Relaxed structures: P4/nmm ZrSiSe(001) on Fm-3m Cu(111)

5 cells of ZrSiSe(001) on 12 of Cu(111), with [110] along [10-1]; the film is strained by +2.8% and −1.1% in the plane and −0.9% along its normal. The learned potential PET-MAD placed the film on the substrate, for up to three pairs of terminations. DFT then relaxed up to 6 Å on each side of the interface, with the rest of the substrate held and the rest of the film rigid, and the same atoms of each slab alone.

The interface (72 Cu, 20 Se, 20 Si and 20 Zr atoms), relaxed in r2SCAN+rVV10:
132
Lattice="5.0479 0 0 -2.5239 13.1148 0 0 0 40.32" pbc="T T F"
Cu 1.262 0.724 6.563
Cu 3.787 0.724 6.563
Cu 0.001 2.909 6.563
Cu 2.524 2.909 6.563
Cu 1.262 5.095 6.563
Cu 3.787 5.095 6.563
Cu 0.001 7.281 6.563
Cu 2.524 7.281 6.563
Cu -1.261 9.467 6.563
Cu 1.262 9.467 6.563
Cu 0.001 11.653 6.563
Cu 2.524 11.653 6.563
Cu 0 1.452 8.59
Cu 2.524 1.452 8.59
Cu 1.262 3.638 8.59
Cu 3.786 3.638 8.59
Cu 0 5.823 8.59
Cu 2.524 5.823 8.59
Cu -1.262 8.009 8.59
Cu 1.262 8.009 8.59
Cu 0 10.195 8.59
Cu 2.524 10.195 8.59
Cu -1.262 12.381 8.59
Cu 1.262 12.381 8.59
Cu 0.005 0.002 10.623
Cu 2.529 0.002 10.623
Cu 1.267 2.188 10.623
Cu 3.791 2.188 10.623
Cu 0.005 4.374 10.623
Cu 2.529 4.374 10.623
Cu -1.257 6.559 10.623
Cu 1.267 6.559 10.623
Cu 0.005 8.745 10.623
Cu 2.529 8.745 10.623
Cu -1.257 10.931 10.623
Cu 1.267 10.931 10.623
Cu 1.267 0.738 12.664
Cu 3.79 0.726 12.658
Cu 0.003 2.925 12.669
Cu 2.529 2.925 12.668
Cu 1.267 5.112 12.674
Cu 3.79 5.11 12.666
Cu 0.007 7.299 12.682
Cu 2.525 7.298 12.681
Cu -1.257 9.48 12.67
Cu 1.266 9.47 12.678
Cu 0.007 11.661 12.671
Cu 2.525 11.66 12.671
Cu -0.003 1.445 14.697
Cu 2.527 1.444 14.696
Cu 1.263 3.646 14.715
Cu 3.787 3.644 14.725
Cu 0.001 5.824 14.721
Cu 2.524 5.825 14.722
Cu -1.26 8.009 14.732
Cu -0.002 10.181 14.72
Cu 2.527 10.183 14.72
Cu -1.261 12.376 14.703
Cu 1.262 12.373 14.736
Cu 1.263 8.009 14.77
Cu 1.262 2.176 16.692
Cu 3.785 2.166 16.706
Cu 3.784 6.517 16.742
Cu -1.263 10.898 16.726
Cu 1.263 10.919 16.726
Cu -0.003 4.353 16.777
Cu 2.53 4.357 16.777
Cu 1.263 6.566 16.775
Cu 0 8.728 16.822
Cu 2.525 8.727 16.82
Cu 0.007 13.102 16.755
Cu 2.516 13.098 16.753
Se 1.252 5.073 18.912
Se -1.27 7.657 18.938
Se -1.27 12.89 18.926
Se 3.777 2.416 19.038
Se 1.251 10.283 19.009
Zr 3.777 5.046 20.028
Zr 1.253 7.666 20.031
Zr -1.272 10.281 20.049
Zr 1.253 12.905 20.038
Zr 1.253 2.419 20.058
Si 2.513 3.735 22.15
Si -0.01 6.352 22.146
Si -0.007 1.103 22.152
Si 2.514 1.104 22.163
Si -0.008 3.734 22.16
Si 2.515 6.352 22.158
Si -0.01 8.972 22.163
Si 2.515 8.972 22.152
Si -0.009 11.599 22.152
Si 2.514 11.598 22.163
Zr 3.777 2.417 24.307
Zr 1.253 5.04 24.307
Zr -1.271 7.663 24.307
Zr 1.253 10.286 24.307
Zr -1.271 12.909 24.307
Se 1.253 2.417 25.327
Se 3.777 5.04 25.327
Se 1.253 7.663 25.327
Se -1.271 10.286 25.327
Se 1.253 12.908 25.327
Se 3.776 2.417 27.449
Se 1.251 5.04 27.449
Se -1.272 7.663 27.449
Se 1.251 10.286 27.449
Se -1.272 12.909 27.449
Zr 1.252 2.416 28.469
Zr 3.776 5.039 28.469
Zr 1.252 7.662 28.469
Zr -1.272 10.285 28.469
Zr 1.252 12.908 28.469
Si -0.01 1.106 30.614
Si 2.513 1.101 30.616
Si -0.011 3.724 30.616
Si 2.514 3.729 30.614
Si 2.513 6.347 30.616
Si -0.01 6.352 30.614
Si -0.011 8.97 30.616
Si 2.514 8.975 30.614
Si -0.01 11.598 30.614
Si 2.513 11.593 30.616
Zr 3.774 2.414 32.754
Zr 1.25 5.037 32.754
Zr -1.274 7.66 32.754
Zr 1.25 10.283 32.754
Zr -1.274 12.906 32.754
Se 1.249 2.415 33.87
Se 3.772 5.037 33.87
Se 1.249 7.66 33.87
Se -1.275 10.283 33.87
Se 1.249 12.906 33.87

The strained slab of P4/nmm ZrSiSe(001) alone (20 Se, 20 Si and 20 Zr atoms), relaxed in r2SCAN+rVV10:
60
Lattice="5.0479 0 0 -2.5239 13.1148 0 0 0 28" pbc="T T F"
Se 3.775 2.42 6.516
Se 1.251 5.043 6.516
Se -1.273 7.666 6.516
Se 1.251 10.289 6.516
Se -1.273 12.912 6.516
Zr 1.251 2.42 7.63
Zr 3.775 5.043 7.63
Zr 1.251 7.666 7.63
Zr -1.273 10.289 7.63
Zr 1.251 12.912 7.63
Si -0.01 1.107 9.762
Si 2.513 1.108 9.774
Si -0.011 3.731 9.774
Si 2.514 3.73 9.762
Si -0.01 6.353 9.762
Si 2.513 6.354 9.774
Si -0.011 8.977 9.774
Si 2.514 8.976 9.762
Si -0.01 11.599 9.762
Si 2.513 11.6 9.774
Zr 3.777 2.418 11.922
Zr 1.253 5.042 11.922
Zr -1.271 7.664 11.922
Zr 1.253 10.287 11.922
Zr -1.271 12.91 11.922
Se 1.253 2.418 12.941
Se 3.777 5.041 12.941
Se 1.253 7.664 12.941
Se -1.271 10.287 12.941
Se 1.253 12.91 12.941
Se 3.775 2.419 15.064
Se 1.251 5.042 15.064
Se -1.273 7.665 15.064
Se 1.251 10.287 15.064
Se -1.273 12.91 15.064
Zr 1.252 2.418 16.083
Zr 3.776 5.041 16.083
Zr 1.252 7.664 16.083
Zr -1.272 10.287 16.083
Zr 1.252 12.909 16.083
Si -0.01 1.107 18.229
Si 2.512 1.103 18.23
Si -0.012 3.726 18.23
Si 2.514 3.731 18.229
Si 2.512 6.349 18.23
Si -0.01 6.353 18.229
Si -0.012 8.972 18.23
Si 2.514 8.976 18.229
Si -0.01 11.599 18.229
Si 2.512 11.595 18.23
Zr 3.774 2.416 20.369
Zr 1.25 5.038 20.369
Zr -1.274 7.661 20.369
Zr 1.25 10.284 20.369
Zr -1.274 12.907 20.369
Se 1.248 2.416 21.485
Se 3.772 5.039 21.485
Se 1.248 7.662 21.485
Se -1.276 10.285 21.485
Se 1.248 12.908 21.485
